Relaxed structures from a DFT study of NH3 adsorbed on bare Co(0001)

They can include metastable forms and reference structures, such as a clean host or a free molecule. Learned potentials proposed many of the starting structures, and made any amorphous part.

A slab (Co64H3N, net moment 115.2 μB), relaxed in r2SCAN+rVV10 with the first 32 atoms held:
68
Lattice="9.8533 0 0 -4.9267 8.5332 0 0 0 23" pbc="T T F"
Co 0 1.422 5
Co 2.463 1.422 5
Co 4.927 1.422 5
Co 7.39 1.422 5
Co -1.232 3.555 5
Co 1.232 3.555 5
Co 3.695 3.555 5
Co 6.158 3.555 5
Co -2.463 5.689 5
Co 0 5.689 5
Co 2.463 5.689 5
Co 4.927 5.689 5
Co -3.695 7.822 5
Co -1.232 7.822 5
Co 1.232 7.822 5
Co 3.695 7.822 5
Co 1.232 0.711 7.001
Co 3.695 0.711 7.001
Co 6.158 0.711 7.001
Co 8.622 0.711 7.001
Co 0 2.844 7.001
Co 2.463 2.844 7.001
Co 4.927 2.844 7.001
Co 7.39 2.844 7.001
Co -1.232 4.978 7.001
Co 1.232 4.978 7.001
Co 3.695 4.978 7.001
Co 6.158 4.978 7.001
Co -2.463 7.111 7.001
Co 0 7.111 7.001
Co 2.463 7.111 7.001
Co 4.927 7.111 7.001
Co -0.02 1.434 9.087
Co 2.403 1.435 9.09
Co 4.885 1.449 9.053
Co 7.349 1.448 9.053
Co -1.275 3.578 9.053
Co 1.191 3.585 9.05
Co 3.657 3.578 9.052
Co 6.118 3.579 9.07
Co -2.507 5.711 9.053
Co -0.041 5.713 9.064
Co 2.422 5.713 9.064
Co 4.888 5.711 9.052
Co -1.269 7.843 9.052
Co 1.19 7.846 9.065
Co 3.649 7.842 9.05
Co -3.736 7.868 9.09
Co 3.677 0.732 10.968
Co 6.124 0.731 10.989
Co 8.571 0.731 10.966
Co -0.042 2.878 10.966
Co 2.438 2.88 10.968
Co 4.889 2.863 10.993
Co 7.357 2.863 10.992
Co -1.266 4.997 10.989
Co 1.198 4.997 10.992
Co 3.66 4.998 10.989
Co 6.123 5 10.993
Co -2.49 7.116 10.967
Co -0.035 7.131 10.992
Co 2.43 7.131 10.992
Co 4.884 7.116 10.968
Co 1.197 0.731 11.183
N 1.197 0.731 13.275
H 2.007 0.238 13.638
H 0.364 0.275 13.637
H 1.217 1.679 13.638

A slab (Co64H3N, net moment 115.2 μB), relaxed in r2SCAN+rVV10 with the first 32 atoms held:
68
Lattice="9.8533 0 0 -4.9267 8.5332 0 0 0 23" pbc="T T F"
Co 0 1.422 5
Co 2.463 1.422 5
Co 4.927 1.422 5
Co 7.39 1.422 5
Co -1.232 3.555 5
Co 1.232 3.555 5
Co 3.695 3.555 5
Co 6.158 3.555 5
Co -2.463 5.689 5
Co 0 5.689 5
Co 2.463 5.689 5
Co 4.927 5.689 5
Co -3.695 7.822 5
Co -1.232 7.822 5
Co 1.232 7.822 5
Co 3.695 7.822 5
Co 1.232 0.711 7.001
Co 3.695 0.711 7.001
Co 6.158 0.711 7.001
Co 8.622 0.711 7.001
Co 0 2.844 7.001
Co 2.463 2.844 7.001
Co 4.927 2.844 7.001
Co 7.39 2.844 7.001
Co -1.232 4.978 7.001
Co 1.232 4.978 7.001
Co 3.695 4.978 7.001
Co 6.158 4.978 7.001
Co -2.463 7.111 7.001
Co 0 7.111 7.001
Co 2.463 7.111 7.001
Co 4.927 7.111 7.001
Co -0.02 1.433 9.087
Co 2.403 1.435 9.09
Co 4.886 1.449 9.053
Co 7.35 1.448 9.053
Co -1.274 3.578 9.053
Co 1.192 3.585 9.05
Co 3.657 3.577 9.052
Co 6.118 3.579 9.07
Co -2.507 5.711 9.053
Co -0.041 5.713 9.064
Co 2.422 5.713 9.064
Co 4.889 5.71 9.052
Co -1.268 7.843 9.052
Co 1.19 7.845 9.065
Co 3.649 7.842 9.05
Co -3.736 7.868 9.09
Co 3.678 0.731 10.967
Co 6.125 0.73 10.989
Co 8.572 0.731 10.966
Co -0.042 2.878 10.966
Co 2.438 2.879 10.969
Co 4.89 2.863 10.993
Co 7.358 2.863 10.992
Co -1.265 4.997 10.989
Co 1.198 4.997 10.992
Co 3.661 4.997 10.989
Co 6.124 5 10.993
Co -2.49 7.116 10.968
Co -0.035 7.131 10.992
Co 2.43 7.131 10.992
Co 4.884 7.115 10.968
Co 1.197 0.731 11.183
N 1.198 0.731 13.275
H 0.404 0.212 13.637
H 2.045 0.302 13.637
H 1.146 1.678 13.637

A slab (Co64H3N, net moment 115.3 μB), relaxed in r2SCAN+rVV10 with the first 32 atoms held:
68
Lattice="9.8533 0 0 -4.9267 8.5332 0 0 0 23" pbc="T T F"
Co 0 1.422 5
Co 2.463 1.422 5
Co 4.927 1.422 5
Co 7.39 1.422 5
Co -1.232 3.555 5
Co 1.232 3.555 5
Co 3.695 3.555 5
Co 6.158 3.555 5
Co -2.463 5.689 5
Co 0 5.689 5
Co 2.463 5.689 5
Co 4.927 5.689 5
Co -3.695 7.822 5
Co -1.232 7.822 5
Co 1.232 7.822 5
Co 3.695 7.822 5
Co 1.232 0.711 7.001
Co 3.695 0.711 7.001
Co 6.158 0.711 7.001
Co 8.622 0.711 7.001
Co 0 2.844 7.001
Co 2.463 2.844 7.001
Co 4.927 2.844 7.001
Co 7.39 2.844 7.001
Co -1.232 4.978 7.001
Co 1.232 4.978 7.001
Co 3.695 4.978 7.001
Co 6.158 4.978 7.001
Co -2.463 7.111 7.001
Co 0 7.111 7.001
Co 2.463 7.111 7.001
Co 4.927 7.111 7.001
Co -0.046 1.442 9.05
Co 4.89 1.443 9.051
Co 7.349 1.445 9.064
Co 2.422 1.468 9.091
Co -1.272 3.581 9.053
Co 1.212 3.567 9.088
Co 3.634 3.568 9.091
Co 6.117 3.582 9.053
Co -2.504 5.712 9.071
Co -0.043 5.71 9.053
Co 2.423 5.718 9.05
Co 4.889 5.71 9.052
Co -3.733 7.844 9.052
Co -1.275 7.844 9.053
Co 1.191 7.846 9.064
Co 3.654 7.846 9.064
Co 1.188 0.716 10.968
Co 3.67 0.717 10.967
Co 6.124 0.73 10.992
Co 8.588 0.73 10.992
Co -0.05 2.862 10.966
Co 4.908 2.863 10.967
Co 7.356 2.864 10.988
Co -1.264 4.996 10.993
Co 1.191 5.011 10.966
Co 3.668 5.012 10.969
Co 6.121 4.996 10.994
Co -2.498 7.134 10.994
Co -0.034 7.13 10.988
Co 2.43 7.13 10.992
Co 4.893 7.13 10.988
Co 2.429 2.863 11.19
N 2.427 2.857 13.283
H 2.4 1.908 13.642
H 3.262 3.307 13.647
H 1.62 3.354 13.646

A slab (Co64H3N, net moment 103.6 μB), relaxed in rev-vdW-DF2 with the first 32 atoms held:
68
Lattice="9.8918 0 0 -4.9459 8.5665 0 0 0 23.0897" pbc="T T F"
Co 0 1.428 5.019
Co 2.473 1.428 5.019
Co 4.946 1.428 5.019
Co 7.419 1.428 5.019
Co -1.237 3.569 5.019
Co 1.237 3.569 5.019
Co 3.709 3.569 5.019
Co 6.182 3.569 5.019
Co -2.473 5.711 5.019
Co 0 5.711 5.019
Co 2.473 5.711 5.019
Co 4.946 5.711 5.019
Co -3.709 7.853 5.019
Co -1.237 7.853 5.019
Co 1.237 7.853 5.019
Co 3.709 7.853 5.019
Co 1.237 0.714 7.028
Co 3.709 0.714 7.028
Co 6.182 0.714 7.028
Co 8.656 0.714 7.028
Co 0 2.855 7.028
Co 2.473 2.855 7.028
Co 4.946 2.855 7.028
Co 7.419 2.855 7.028
Co -1.237 4.997 7.028
Co 1.237 4.997 7.028
Co 3.709 4.997 7.028
Co 6.182 4.997 7.028
Co -2.473 7.139 7.028
Co 0 7.139 7.028
Co 2.473 7.139 7.028
Co 4.946 7.139 7.028
Co 0.027 1.412 9.088
Co 2.466 1.411 9.086
Co 4.956 1.425 9.064
Co 7.43 1.425 9.066
Co -1.229 3.561 9.066
Co 1.246 3.566 9.061
Co 3.721 3.563 9.064
Co 6.192 3.564 9.071
Co -2.465 5.703 9.064
Co 0.01 5.706 9.069
Co 2.482 5.705 9.069
Co 4.958 5.704 9.064
Co -1.224 7.845 9.06
Co 1.246 7.846 9.07
Co 3.717 7.846 9.061
Co -3.699 7.867 9.086
Co 3.736 0.709 10.994
Co 6.189 0.71 11.016
Co 8.642 0.71 10.995
Co -0.003 2.869 10.996
Co 2.489 2.868 10.993
Co 4.952 2.852 11.015
Co 7.426 2.851 11.018
Co -1.23 4.993 11.016
Co 1.244 4.994 11.016
Co 3.717 4.993 11.016
Co 6.189 4.993 11.015
Co -2.455 7.117 10.994
Co 0.008 7.134 11.018
Co 2.479 7.134 11.016
Co 4.943 7.119 10.994
Co 1.242 0.71 11.157
N 1.247 0.708 13.237
H 2.058 0.195 13.597
H 0.399 0.262 13.602
H 1.287 1.665 13.602

A slab (Co64H3N, net moment 105.7 μB), relaxed in vdW-DF2 with the first 32 atoms held:
68
Lattice="10.2031 0 0 -5.1016 8.8362 0 0 0 23.8165" pbc="T T F"
Co 0 1.472 5.178
Co 2.55 1.472 5.178
Co 5.102 1.472 5.178
Co 7.652 1.472 5.178
Co -1.276 3.681 5.178
Co 1.276 3.681 5.178
Co 3.826 3.681 5.178
Co 6.377 3.681 5.178
Co -2.55 5.891 5.178
Co 0 5.891 5.178
Co 2.55 5.891 5.178
Co 5.102 5.891 5.178
Co -3.826 8.1 5.178
Co -1.276 8.1 5.178
Co 1.276 8.1 5.178
Co 3.826 8.1 5.178
Co 1.276 0.736 7.25
Co 3.826 0.736 7.25
Co 6.377 0.736 7.25
Co 8.928 0.736 7.25
Co 0 2.945 7.25
Co 2.55 2.945 7.25
Co 5.102 2.945 7.25
Co 7.652 2.945 7.25
Co -1.276 5.155 7.25
Co 1.276 5.155 7.25
Co 3.826 5.155 7.25
Co 6.377 5.155 7.25
Co -2.55 7.363 7.25
Co 0 7.363 7.25
Co 2.55 7.363 7.25
Co 5.102 7.363 7.25
Co 1.287 3.677 9.349
Co -1.26 8.091 9.349
Co 3.836 8.092 9.349
Co 0.033 1.453 9.385
Co 2.542 1.452 9.383
Co 5.115 1.469 9.351
Co 7.666 1.469 9.352
Co -1.266 3.672 9.352
Co 3.841 3.673 9.35
Co 6.39 3.674 9.362
Co -2.541 5.881 9.351
Co 0.013 5.884 9.358
Co 2.563 5.884 9.358
Co 5.117 5.882 9.35
Co -3.813 8.117 9.383
Co 1.288 8.092 9.359
Co 3.861 0.73 11.337
Co 8.913 0.73 11.34
Co -0.002 2.962 11.339
Co 2.571 2.959 11.337
Co -2.528 7.337 11.339
Co 5.099 7.338 11.336
Co 6.386 0.731 11.361
Co 5.111 2.94 11.361
Co 7.663 2.939 11.363
Co -1.267 5.149 11.361
Co 3.836 5.148 11.36
Co 6.386 5.149 11.361
Co 1.285 5.15 11.362
Co 0.011 7.357 11.363
Co 2.559 7.357 11.362
Co 1.284 0.732 11.532
N 1.288 0.729 13.716
H 0.538 0.144 14.084
H 2.171 0.37 14.08
H 1.158 1.671 14.084

A slab (Co64H3N, net moment 108.3 μB), relaxed in RPBE with the first 32 atoms held:
68
Lattice="10.0524 0 0 -5.0262 8.7056 0 0 0 23.4646" pbc="T T F"
Co 0 1.451 5.101
Co 2.513 1.451 5.101
Co 5.027 1.451 5.101
Co 7.539 1.451 5.101
Co -1.257 3.627 5.101
Co 1.257 3.627 5.101
Co 3.77 3.627 5.101
Co 6.282 3.627 5.101
Co -2.513 5.804 5.101
Co 0 5.804 5.101
Co 2.513 5.804 5.101
Co 5.026 5.804 5.101
Co -3.77 7.98 5.101
Co -1.257 7.98 5.101
Co 1.257 7.98 5.101
Co 3.77 7.98 5.101
Co 1.257 0.725 7.142
Co 3.77 0.725 7.142
Co 6.282 0.725 7.142
Co 8.796 0.725 7.142
Co 0 2.901 7.142
Co 2.513 2.901 7.142
Co 5.027 2.901 7.142
Co 7.539 2.901 7.142
Co -1.257 5.079 7.142
Co 1.257 5.079 7.142
Co 3.77 5.079 7.142
Co 6.282 5.079 7.142
Co -2.513 7.255 7.142
Co 0 7.255 7.142
Co 2.513 7.255 7.142
Co 5.027 7.255 7.142
Co 0.021 1.439 9.249
Co 2.495 1.438 9.248
Co 5.027 1.453 9.217
Co 7.541 1.453 9.218
Co -1.258 3.624 9.218
Co 1.257 3.63 9.215
Co 3.773 3.625 9.216
Co 6.284 3.627 9.227
Co -2.514 5.801 9.217
Co 0.001 5.803 9.224
Co 2.513 5.803 9.224
Co 5.03 5.802 9.217
Co -3.768 8.002 9.248
Co -1.253 7.978 9.216
Co 1.257 7.979 9.224
Co 3.768 7.978 9.215
Co 3.791 0.724 11.174
Co 6.283 0.726 11.194
Co 8.775 0.725 11.174
Co -0.01 2.92 11.174
Co 2.523 2.919 11.172
Co 5.026 2.901 11.193
Co 7.54 2.901 11.196
Co -1.257 5.078 11.194
Co 1.257 5.079 11.195
Co 3.771 5.078 11.193
Co 6.283 5.079 11.194
Co -2.502 7.237 11.173
Co 5.016 7.238 11.173
Co 0.002 7.253 11.196
Co 2.513 7.254 11.195
Co 1.256 0.726 11.37
N 1.26 0.724 13.525
H 2.062 0.205 13.891
H 0.411 0.289 13.894
H 1.308 1.676 13.894
